Relaxed structures from a DFT study of these cases:
- an O vacancy near the interface of amorphous HfO2 on amorphous InGaZn4O7
- an O vacancy with added NH near the interface of amorphous HfO2 on amorphous InGaZn4O7

They can include metastable forms and reference structures, such as a clean host or a free molecule. Learned potentials proposed many of the starting structures, and made any amorphous part.

A periodic cell (Ga11HHf40In11NO156Zn44, charge +1, net moment 1 μB), relaxed in r2SCAN:
264
Lattice="11 0 0 0 11 0 0 0 26.5684" pbc="T T T"
O 4.395 8.607 0.138
O 10.944 7.103 0.571
O 2.949 6.475 0.681
In 1.417 2.523 0.859
O 6.754 8.963 0.946
O 9.708 9.477 0.894
Zn 7.345 7.116 1.143
Zn 0.12 10.789 1.053
O 6.17 5.565 1.341
O 1.882 9.989 1.312
Zn 5.939 1.779 1.442
O 1.277 4.484 1.496
Zn 2.861 8.373 1.46
O 5.168 10.994 1.507
In 7.99 10.485 1.625
O 10.828 1.562 2.032
Zn 4.419 6.026 1.996
Zn 3.313 0.073 2.111
Zn 10.163 7.914 2.199
O 7.782 1.431 2.33
O 2.601 1.856 2.471
O 5.363 3.252 2.518
Zn 5.518 9.145 2.537
O 8.878 4.124 2.686
Zn 6.903 4.362 2.717
Ga 9.279 2.362 2.796
O 8.418 7.263 2.803
O 4.212 7.81 2.885
Zn 1.465 5.187 3.237
O 3.452 5.416 3.623
O 7.035 9.955 3.595
Zn 0.972 1.849 3.723
In 3.721 3.212 3.727
O 0.108 6.521 3.656
O 10.258 9.19 3.913
O 3.98 10.589 3.971
In 9.034 5.716 4.134
Zn 5.778 0.253 4.375
O 1.712 3.53 4.444
O 9.955 1.887 4.526
Zn 8.211 8.714 4.495
O 7.072 4.891 4.622
Ga 3.599 7.042 4.632
O 2.182 8.371 4.561
Zn 10.148 10.95 4.736
Ga 0.399 7.969 4.774
O 5.032 2.081 5.011
O 1.273 0.31 5.087
Ga 2.744 10.045 5.156
Zn 6.37 3.374 5.5
O 8.274 7.202 5.682
O 5.053 7.398 5.705
Zn 1.052 4.705 5.919
O 10.052 4.974 5.866
Zn 9.57 3.082 6.12
Zn 6.524 6.159 6.105
O 8.886 10.388 6.1
O 2.394 6.115 6.246
O 6.008 10.867 6.37
Ga 1.19 1.372 6.636
O 0.096 7.947 6.579
O 7.774 2.433 6.729
Zn 5.37 9.002 6.735
Zn 4.681 1.327 6.759
Ga 7.69 0.516 6.932
O 0.471 3.017 6.927
O 5.356 4.519 6.88
O 3.307 9.513 6.869
In 9.473 6.588 7.337
O 2.861 1.15 7.388
Zn 10.209 9.584 7.37
Zn 3.716 5.317 7.476
Zn 1.995 7.685 7.55
O 0.089 0.332 7.692
O 7.636 5.537 7.97
O 6.359 8.359 8.333
In 6.591 3.672 8.425
O 5.241 2.038 8.493
Ga 2.682 10.482 8.456
O 7.707 0.294 8.744
Zn 0.657 3.909 8.72
O 10.695 5.588 8.74
O 9.406 8.409 8.744
O 3.496 6.918 8.829
O 1.462 9.124 8.82
O 2.621 4.167 8.873
Zn 3.328 2.378 9.206
Ga 0.25 0.947 9.432
Zn 4.647 8.373 9.43
Zn 5.748 0.575 9.633
In 6.757 6.476 9.606
O 4.208 10.267 9.584
O 2.056 0.8 9.821
O 10.696 2.62 9.814
In 7.712 9.37 9.784
O 5.363 4.91 10.024
In 10.951 8.963 10.299
Zn 8.285 1.372 10.422
O 7.389 3.141 10.411
In 3.307 5.527 10.436
O 10.115 10.903 10.378
Ga 10.303 5.934 10.481
O 6.062 8.015 10.842
O 8.447 6.137 10.884
O 4.104 2.097 11.029
O 6.912 0.007 11.094
O 0.564 7.138 11.051
Zn 5.594 3.369 11.357
O 8.939 8.895 11.484
In 3.337 10.993 11.521
Zn 8.44 4.287 11.644
O 10.441 4.57 11.735
Zn 10.798 2.643 11.766
O 1.589 9.821 11.924
O 2.331 4.586 12.065
O 3.711 6.904 12.078
Zn 2.068 7.974 12.157
Zn 9.426 10.647 12.239
O 9.106 1.624 12.284
Zn 2.783 2.666 12.399
Zn 8.279 7.428 12.531
Ga 5.167 7.955 12.547
O 4.712 9.742 12.582
Zn 6.382 10.78 12.936
O 1.035 1.842 12.986
Zn 0.64 5.389 13.096
O 5.174 4.016 13.161
O 6.53 7.036 13.407
O 3.733 0.947 13.459
O 8.227 4.123 13.582
Zn 3.514 5.122 13.611
Zn 1.041 10.857 13.691
O 6.566 1.615 13.779
O 1.393 7.148 13.759
Ga 8.289 2.283 13.852
O 9.463 6.742 13.908
O 10.201 9.987 13.877
Zn 6.497 5.101 13.963
Zn 10.745 8.125 14.305
O 7.147 9.591 14.293
O 3.012 3.208 14.401
Zn 4.077 10.267 14.598
Hf 4.843 2.231 14.689
O 4.507 8.216 14.735
N 0.104 4.438 14.789
O 2.182 9.736 14.894
Hf 1.214 2.655 14.99
O 9.314 1.535 15.179
Hf 9.235 5.322 15.341
O 3.091 5.754 15.433
Hf 2.569 7.722 15.406
Hf 8.734 10.331 15.374
H 0.671 4.949 15.482
Hf 6.483 7.858 15.521
O 0.968 0.843 15.631
O 7.206 5.906 15.623
O 4.777 0.68 16.023
O 5.133 3.763 16.05
O 8.439 8.361 16.14
O 0.629 7.923 16.151
O 8.199 3.791 16.253
O 7.547 0.467 16.569
O 10.241 9.999 16.623
O 1.902 3.283 16.838
Hf 1.304 10.26 16.88
O 5.333 6.529 17.045
O 5.855 9.081 17.027
Hf 3.428 4.638 17.118
O 9.782 6.034 17.147
Hf 8.759 2.085 17.201
O 2.879 8.747 17.201
Hf 6.601 4.71 17.392
Hf 10.069 8.04 17.452
Hf 5.844 0.046 17.675
O 1.939 0.667 18.113
O 10.272 3.516 18.088
Hf 4.442 7.902 18.207
O 10.137 1.028 18.319
O 7.251 2.823 18.326
O 2.958 6.192 18.344
Hf 0.918 2.285 18.535
O 4.894 4.235 18.524
O 0.313 9.371 18.65
O 7.68 5.807 18.788
O 8.755 8.629 18.95
O 7.469 0.218 19.038
O 4.709 9.861 18.98
O 5.088 1.467 19.229
Hf 9.572 5.09 19.209
O 2.308 3.756 19.284
O 0.285 6.809 19.363
Hf 9.35 10.582 19.579
O 5.624 7.392 19.841
Hf 4.178 3.197 20.105
Hf 1.848 5.64 20.105
Hf 7.198 1.948 20.284
Hf 7.654 7.625 20.293
O 8.635 3.603 20.393
Hf 1.055 8.728 20.368
O 0.62 1.96 20.543
O 2.752 7.548 20.631
O 2.388 10.265 20.597
Hf 4.35 10.935 20.578
O 10.939 4.639 20.766
O 8.96 1.09 20.869
O 8.965 6.354 21
O 5.904 3.366 21.127
O 10.873 10.308 21.07
O 3.326 1.629 21.215
O 3.606 5.004 21.204
O 8.345 9.483 21.316
O 6.161 0.492 21.45
Hf 9.998 2.707 21.583
Hf 4.689 7.336 21.671
Hf 1.571 0.67 21.854
O 4.716 9.402 21.907
O 10.966 7.955 22.076
O 6.71 7.935 22.164
O 1.412 5.913 22.334
Hf 10.246 5.864 22.495
O 7.894 2.518 22.743
O 5.766 5.842 22.664
Hf 6.621 9.987 22.689
Hf 9.901 9.807 22.863
O 10.842 1.142 22.976
O 1.796 3.255 23.018
Hf 6.534 4.018 22.966
O 1.611 9.713 23.063
O 10.34 3.908 23.218
Hf 3.001 4.7 23.162
O 3.572 7.229 23.377
O 8.277 5.389 23.545
Hf 1.549 7.695 23.474
O 4.642 3.454 23.641
O 8.297 10.827 23.592
O 2.359 0.966 23.815
O 8.863 8.184 23.771
Hf 7.109 7.049 24.107
O 5.742 0.597 24.254
Hf 0.579 2.454 24.491
O 10.982 6.69 24.503
O 6.086 8.871 24.509
Hf 7.757 1.433 24.667
Hf 4.038 1.837 24.801
O 10.761 9.651 24.779
Zn 9.145 4.082 24.882
O 2.484 5.634 24.9
O 7.137 3.502 25.036
O 9.529 2.133 25.139
Hf 1.831 10.402 25.078
O 5.599 6.094 25.268
O 2.147 8.375 25.3
Hf 3.907 7.14 25.498
O 2.463 2.856 25.649
Hf 9.847 8.067 25.665
O 3.684 0.017 25.766
O 0.029 4.069 25.757
O 8.165 7.006 25.935
O 0.782 0.889 26.046
Hf 5.575 10.157 26.073
O 7.31 0.349 26.341
Zn 5.925 4.444 26.306
O 5.215 2.618 26.353
Hf 1.099 5.642 26.424

A periodic cell (Ga11HHf40In11NO156Zn44, charge +2), relaxed in r2SCAN:
264
Lattice="11 0 0 0 11 0 0 0 26.5684" pbc="T T T"
O 4.389 8.643 0.152
O 10.953 7.131 0.56
O 2.957 6.487 0.667
In 1.452 2.524 0.863
O 6.758 8.966 0.933
O 9.706 9.502 0.882
Zn 0.143 10.793 1.049
Zn 7.339 7.113 1.129
O 6.18 5.552 1.326
Zn 5.923 1.802 1.434
O 1.874 9.984 1.41
O 1.287 4.486 1.482
Zn 2.857 8.371 1.47
O 5.187 10.991 1.528
In 7.984 10.507 1.611
O 10.847 1.568 2.024
Zn 4.419 6.005 1.976
Zn 3.328 0.064 2.131
Zn 10.159 7.922 2.187
O 7.782 1.442 2.328
O 2.626 1.852 2.471
Zn 5.522 9.135 2.528
O 5.387 3.253 2.564
O 8.895 4.119 2.667
Zn 6.926 4.361 2.7
Ga 9.291 2.354 2.782
O 8.415 7.251 2.788
O 4.232 7.787 2.878
Zn 1.461 5.165 3.234
O 3.449 5.401 3.609
O 0.1 6.493 3.648
O 7.046 9.942 3.581
Zn 0.98 1.825 3.713
In 3.725 3.205 3.74
O 10.257 9.158 3.91
O 3.997 10.543 3.977
In 9.046 5.696 4.117
Zn 5.786 0.232 4.365
O 1.71 3.508 4.439
O 9.952 1.855 4.512
Zn 8.208 8.685 4.475
O 7.09 4.855 4.618
Ga 3.612 7.022 4.608
O 2.186 8.331 4.551
Zn 10.143 10.923 4.717
Ga 0.402 7.937 4.764
O 5.023 2.041 5.012
O 1.283 0.281 5.061
Ga 2.742 10.007 5.144
Zn 6.371 3.331 5.466
O 8.266 7.171 5.668
O 5.049 7.357 5.705
Zn 1.039 4.657 5.921
O 10.044 4.93 5.855
Zn 9.558 3.038 6.102
Zn 6.522 6.117 6.086
O 8.882 10.358 6.089
O 2.374 6.067 6.251
O 6.001 10.823 6.365
Ga 1.193 1.32 6.619
O 0.089 7.902 6.569
O 7.762 2.391 6.72
Zn 5.369 8.966 6.716
Zn 4.667 1.276 6.751
Ga 7.68 0.475 6.923
O 0.452 2.953 6.915
O 5.354 4.481 6.86
O 3.288 9.468 6.864
In 9.469 6.532 7.311
Zn 10.168 9.512 7.346
O 2.853 1.108 7.4
Zn 3.701 5.256 7.444
Zn 1.974 7.62 7.544
O 0.154 0.198 7.664
O 7.639 5.484 7.963
O 6.361 8.312 8.32
In 6.587 3.614 8.393
Ga 2.661 10.416 8.447
O 5.233 1.988 8.483
O 7.715 0.236 8.735
Zn 0.621 3.838 8.717
O 10.708 5.554 8.716
O 3.503 6.856 8.816
O 9.407 8.342 8.752
O 2.596 4.104 8.866
O 1.495 9.02 8.877
Zn 3.312 2.315 9.19
Ga 0.245 0.832 9.39
Zn 4.632 8.331 9.387
Zn 5.73 0.529 9.627
In 6.737 6.428 9.578
O 4.199 10.216 9.574
O 10.637 2.491 9.724
O 2.042 0.722 9.833
In 7.704 9.316 9.772
O 5.355 4.857 10.015
In 10.947 8.885 10.316
Zn 8.264 1.313 10.394
O 7.358 3.071 10.38
In 3.317 5.469 10.398
Ga 10.242 5.902 10.435
O 10.127 10.825 10.396
O 6.015 7.95 10.82
O 8.409 6.099 10.889
O 4.101 2.036 11.016
O 0.506 7.045 11.125
O 6.891 10.947 11.081
Zn 5.582 3.315 11.345
O 10.355 4.389 11.518
O 8.911 8.834 11.482
In 3.314 10.908 11.506
Zn 8.37 4.225 11.604
Zn 10.739 2.42 11.67
O 2.332 4.509 12.016
O 1.587 9.714 11.969
O 3.687 6.816 12.135
Zn 2.04 7.856 12.149
Zn 9.375 10.572 12.244
O 9.05 1.545 12.284
Zn 2.801 2.567 12.397
Ga 5.157 7.912 12.511
Zn 8.265 7.379 12.55
O 4.702 9.694 12.587
O 1.03 1.803 12.937
Zn 0.607 4.83 12.858
Zn 6.373 10.767 12.933
O 5.183 4.007 13.141
O 6.496 7.037 13.431
O 3.727 0.907 13.451
O 8.209 4.113 13.543
Zn 3.548 5.112 13.586
Zn 1.044 10.827 13.704
O 6.552 1.611 13.776
Ga 8.283 2.277 13.854
O 9.449 6.764 13.947
O 1.386 7.241 13.904
O 10.188 9.996 13.896
Zn 6.499 5.091 13.984
H 1.199 6.335 14.213
O 7.152 9.605 14.303
O 2.996 3.192 14.356
Zn 10.654 8.169 14.434
N 0.013 4.351 14.59
Zn 4.084 10.271 14.599
Hf 4.839 2.241 14.693
O 4.513 8.278 14.821
O 2.196 9.714 14.941
Hf 1.189 2.681 14.987
O 9.315 1.549 15.188
Hf 9.285 5.309 15.342
O 3.052 5.787 15.374
Hf 8.723 10.363 15.392
Hf 6.505 7.876 15.547
O 0.973 0.84 15.575
O 7.231 5.921 15.622
Hf 2.664 7.79 15.616
O 4.764 0.702 16.027
O 5.106 3.8 16.013
O 8.195 3.796 16.226
O 0.659 7.998 16.224
O 8.462 8.387 16.153
O 7.52 0.516 16.545
O 10.228 10.042 16.655
O 1.85 3.334 16.799
Hf 1.291 10.327 16.904
O 5.32 6.6 17.016
Hf 3.391 4.682 17.094
O 9.824 6.061 17.132
O 5.894 9.118 17.067
Hf 8.73 2.11 17.218
O 2.912 8.876 17.317
Hf 6.601 4.745 17.372
Hf 10.088 8.072 17.507
Hf 5.849 0.096 17.689
O 1.939 0.764 18.089
O 10.249 3.558 18.076
O 2.935 6.282 18.249
O 10.158 1.079 18.305
O 7.24 2.9 18.329
Hf 4.5 7.964 18.262
Hf 0.901 2.365 18.542
O 4.872 4.301 18.483
O 7.688 5.845 18.729
O 0.305 9.456 18.686
O 7.505 0.321 19.009
O 8.746 8.705 18.951
O 4.777 9.91 19.03
O 5.095 1.525 19.223
O 2.309 3.852 19.22
Hf 9.555 5.136 19.2
O 0.28 6.895 19.331
Hf 9.373 10.64 19.582
O 5.656 7.42 19.864
Hf 4.18 3.269 20.086
Hf 1.841 5.718 20.076
Hf 7.201 2.016 20.303
Hf 7.669 7.729 20.333
O 8.64 3.666 20.388
Hf 1.079 8.812 20.391
O 0.622 2.033 20.538
Hf 4.36 0.016 20.592
O 2.786 7.608 20.578
O 2.399 10.352 20.582
O 10.946 4.709 20.744
O 8.975 1.155 20.859
O 8.967 6.42 20.965
O 5.896 3.444 21.11
O 10.882 10.383 21.081
O 3.324 1.718 21.195
O 3.579 5.043 21.185
O 8.351 9.553 21.315
O 6.172 0.557 21.452
Hf 9.999 2.768 21.586
Hf 4.69 7.416 21.693
Hf 1.579 0.751 21.858
O 4.709 9.477 21.924
O 10.957 8.02 22.073
O 6.708 8.016 22.185
O 1.412 5.984 22.306
Hf 10.235 5.93 22.478
O 7.876 2.571 22.702
O 5.759 5.911 22.66
Hf 6.603 10.068 22.729
Hf 9.894 9.891 22.87
O 10.838 1.19 22.973
O 1.747 3.297 22.987
Hf 6.531 4.087 22.964
O 1.637 9.755 23.031
Hf 2.968 4.734 23.142
O 10.318 3.973 23.212
O 3.561 7.285 23.371
O 8.284 5.491 23.484
Hf 1.533 7.742 23.484
O 4.627 3.514 23.639
O 8.292 10.913 23.588
O 2.372 1.023 23.801
O 8.838 8.282 23.796
Hf 7.106 7.104 24.119
O 5.734 0.628 24.244
Hf 0.556 2.503 24.502
O 10.96 6.742 24.483
O 6.057 8.914 24.521
Hf 7.74 1.513 24.679
O 10.787 9.689 24.761
Hf 4.054 1.913 24.85
Zn 9.131 4.152 24.879
O 2.457 5.694 24.872
O 7.172 3.593 24.989
Hf 1.846 10.455 25.035
O 9.53 2.16 25.127
O 5.598 6.138 25.275
O 2.159 8.435 25.297
Hf 3.904 7.18 25.493
O 2.416 2.927 25.62
O 10.988 4.127 25.742
Hf 9.85 8.116 25.66
O 3.674 0.066 25.782
O 8.175 7.03 25.933
O 0.796 0.913 26.047
Hf 5.556 10.203 26.072
O 7.296 0.387 26.334
Zn 5.917 4.435 26.276
O 5.162 2.626 26.378
Hf 1.094 5.657 26.422

A periodic cell (Ga11HHf40In11NO156Zn44, charge +2), relaxed in r2SCAN:
264
Lattice="11 0 0 0 11 0 0 0 26.5684" pbc="T T T"
O 4.384 8.61 0.149
O 10.929 7.117 0.561
O 2.932 6.479 0.688
In 1.441 2.517 0.855
O 9.698 9.492 0.886
O 6.743 8.956 0.953
Zn 7.331 7.107 1.137
Zn 0.131 10.786 1.06
O 6.169 5.547 1.325
Zn 5.914 1.788 1.437
O 1.869 9.977 1.401
O 1.264 4.474 1.49
Zn 2.854 8.367 1.478
O 5.173 10.98 1.52
In 7.98 10.499 1.616
O 10.839 1.566 2.029
Zn 4.418 6.017 1.988
Zn 3.317 0.065 2.131
Zn 10.152 7.927 2.19
O 7.782 1.444 2.314
O 2.618 1.857 2.47
O 5.388 3.249 2.558
Zn 5.515 9.146 2.553
O 8.888 4.129 2.676
Zn 6.92 4.366 2.708
Ga 9.285 2.363 2.782
O 8.408 7.261 2.791
O 4.224 7.797 2.889
Zn 1.462 5.183 3.228
O 3.45 5.411 3.614
O 0.106 6.521 3.646
O 7.041 9.96 3.591
Zn 0.975 1.846 3.716
In 3.722 3.215 3.735
O 10.25 9.185 3.909
O 3.997 10.573 3.981
In 9.045 5.718 4.123
Zn 5.787 0.258 4.376
O 1.711 3.527 4.44
O 9.951 1.885 4.517
Zn 8.213 8.721 4.497
O 7.086 4.884 4.616
Ga 3.599 7.035 4.629
O 2.185 8.367 4.557
Zn 10.147 10.951 4.724
Ga 0.401 7.969 4.762
O 5.029 2.073 5.015
O 1.276 0.308 5.082
Ga 2.744 10.04 5.154
Zn 6.375 3.363 5.481
O 8.267 7.2 5.673
O 5.051 7.387 5.71
Zn 1.048 4.7 5.912
O 10.052 4.975 5.862
Zn 9.568 3.08 6.107
Zn 6.529 6.151 6.092
O 8.888 10.387 6.096
O 2.391 6.116 6.23
O 6.011 10.861 6.372
Ga 1.188 1.368 6.63
O 0.095 7.948 6.57
O 7.773 2.432 6.725
Zn 5.373 8.998 6.722
Zn 4.679 1.315 6.759
Ga 7.694 0.515 6.928
O 0.463 3.011 6.919
O 5.365 4.523 6.863
O 3.302 9.507 6.871
In 9.474 6.586 7.328
O 2.858 1.147 7.389
Zn 3.716 5.311 7.439
Zn 10.21 9.582 7.363
Zn 1.994 7.691 7.53
O 0.1 0.321 7.696
O 7.637 5.539 7.965
O 6.362 8.362 8.331
In 6.597 3.669 8.409
O 5.241 2.04 8.488
Ga 2.672 10.482 8.454
O 7.71 0.295 8.743
Zn 0.65 3.903 8.707
O 10.704 5.593 8.732
O 9.41 8.407 8.744
O 2.62 4.16 8.83
O 3.497 6.923 8.812
O 1.468 9.112 8.828
Zn 3.327 2.377 9.19
Ga 0.245 0.951 9.431
Zn 4.639 8.386 9.404
Zn 5.749 0.573 9.618
In 6.742 6.481 9.591
O 4.203 10.274 9.586
O 2.05 0.802 9.825
O 10.685 2.623 9.809
In 7.714 9.371 9.775
O 5.352 4.913 10.015
In 10.952 8.965 10.295
Zn 8.278 1.375 10.412
O 7.382 3.143 10.401
In 3.292 5.524 10.384
O 10.117 10.903 10.383
Ga 10.293 5.938 10.464
O 6.027 8.014 10.834
O 8.436 6.144 10.87
O 4.096 2.112 11.026
O 6.903 0.005 11.089
O 0.541 7.138 11.074
Zn 5.59 3.374 11.346
In 3.327 0 11.515
O 8.929 8.898 11.484
Zn 8.424 4.291 11.628
O 10.419 4.572 11.723
Zn 10.777 2.642 11.764
O 1.597 9.804 11.926
O 2.281 4.593 11.987
O 3.715 6.855 12.127
Zn 2.063 7.953 12.151
Zn 9.412 10.65 12.233
O 9.085 1.623 12.281
Zn 2.745 2.676 12.354
Zn 8.293 7.413 12.516
Ga 5.166 7.959 12.535
O 4.696 9.749 12.609
Zn 6.375 10.804 12.928
O 1.028 1.826 12.959
Zn 0.579 5.412 13.093
O 5.2 4.049 13.162
Zn 3.541 5.146 13.449
O 6.541 7.057 13.399
O 3.7 0.972 13.461
O 8.216 4.134 13.567
Zn 1.02 10.883 13.664
O 6.531 1.64 13.772
Ga 8.263 2.295 13.84
O 1.394 7.16 13.776
O 9.479 6.719 13.893
O 10.195 9.993 13.876
Zn 6.526 5.132 13.969
O 3 3.28 14.315
Zn 10.719 8.13 14.301
O 7.116 9.605 14.299
Zn 4.095 10.316 14.584
Hf 4.811 2.277 14.683
N 0.066 4.378 14.707
O 4.49 8.178 14.726
O 2.186 9.796 14.883
Hf 1.213 2.691 14.963
O 9.27 1.523 15.166
Hf 9.289 5.294 15.341
H 1.922 5.361 15.302
Hf 2.562 7.858 15.39
Hf 8.72 10.354 15.363
O 2.829 5.706 15.464
Hf 6.504 7.878 15.493
O 0.923 0.877 15.632
O 7.211 5.93 15.644
O 4.764 0.691 16.005
O 5.058 3.773 16.085
O 0.615 8.015 16.141
O 8.45 8.368 16.113
O 8.187 3.792 16.229
O 7.519 0.47 16.56
O 10.191 10.046 16.654
O 1.892 3.321 16.807
Hf 1.256 10.309 16.885
O 5.175 6.457 16.995
O 5.85 9.052 17.02
O 9.81 6.049 17.14
Hf 8.737 2.086 17.191
O 2.866 8.784 17.201
Hf 3.428 4.647 17.303
Hf 6.593 4.704 17.368
Hf 10.059 8.061 17.459
Hf 5.825 0.054 17.672
O 1.931 0.716 18.095
O 10.25 3.54 18.073
Hf 4.432 7.902 18.196
O 10.135 1.057 18.313
O 7.235 2.836 18.308
O 2.943 6.255 18.425
Hf 0.891 2.331 18.522
O 4.923 4.246 18.591
O 0.296 9.404 18.649
O 7.663 5.821 18.733
O 8.731 8.648 18.933
O 7.457 0.24 19.021
O 4.703 9.865 18.969
O 5.071 1.477 19.222
O 2.341 3.814 19.212
Hf 9.545 5.112 19.206
O 0.273 6.849 19.368
Hf 9.338 10.595 19.567
O 5.599 7.401 19.837
Hf 4.173 3.201 20.162
Hf 1.806 5.669 20.162
Hf 7.185 1.964 20.282
Hf 7.633 7.671 20.305
O 8.621 3.625 20.375
Hf 1.031 8.757 20.38
O 0.62 1.999 20.522
O 2.366 10.301 20.569
Hf 4.333 10.942 20.568
O 2.696 7.562 20.725
O 8.953 1.115 20.844
O 10.924 4.661 20.751
O 8.939 6.379 20.975
O 5.897 3.373 21.144
O 10.85 10.334 21.062
O 3.319 1.642 21.221
O 3.565 4.986 21.235
O 8.327 9.504 21.298
O 6.145 0.506 21.437
Hf 9.983 2.732 21.578
Hf 4.673 7.352 21.687
Hf 1.556 0.7 21.854
O 4.688 9.42 21.907
O 10.94 7.969 22.071
O 6.688 7.97 22.17
O 1.377 5.904 22.354
Hf 10.197 5.901 22.511
O 5.774 5.861 22.649
O 7.887 2.532 22.717
Hf 6.588 10.023 22.706
Hf 9.88 9.837 22.86
O 10.818 1.153 22.958
O 1.732 3.238 22.974
Hf 6.531 4.039 22.987
O 1.593 9.725 23.027
O 10.303 3.93 23.213
Hf 2.948 4.674 23.188
O 3.568 7.22 23.387
O 8.277 5.445 23.517
Hf 1.545 7.704 23.454
O 4.619 3.47 23.647
O 8.275 10.857 23.577
O 2.348 0.978 23.804
O 8.84 8.218 23.773
Hf 7.088 7.071 24.114
O 5.725 0.599 24.245
Hf 0.542 2.459 24.497
O 10.962 6.723 24.488
O 6.057 8.884 24.513
Hf 7.74 1.461 24.672
O 10.754 9.677 24.765
Hf 4.045 1.863 24.851
Zn 9.123 4.099 24.894
O 2.452 5.648 24.906
O 7.16 3.539 25.008
Hf 1.822 10.418 25.04
O 9.525 2.115 25.136
O 5.585 6.097 25.268
O 2.148 8.398 25.276
Hf 3.889 7.14 25.506
O 2.405 2.895 25.603
O 10.983 4.093 25.744
Hf 9.838 8.094 25.657
O 3.661 0.022 25.775
O 8.15 7.032 25.934
O 0.789 0.888 26.053
Hf 5.55 10.168 26.071
O 7.29 0.351 26.33
Zn 5.901 4.404 26.286
O 5.135 2.599 26.385
Hf 1.071 5.641 26.429
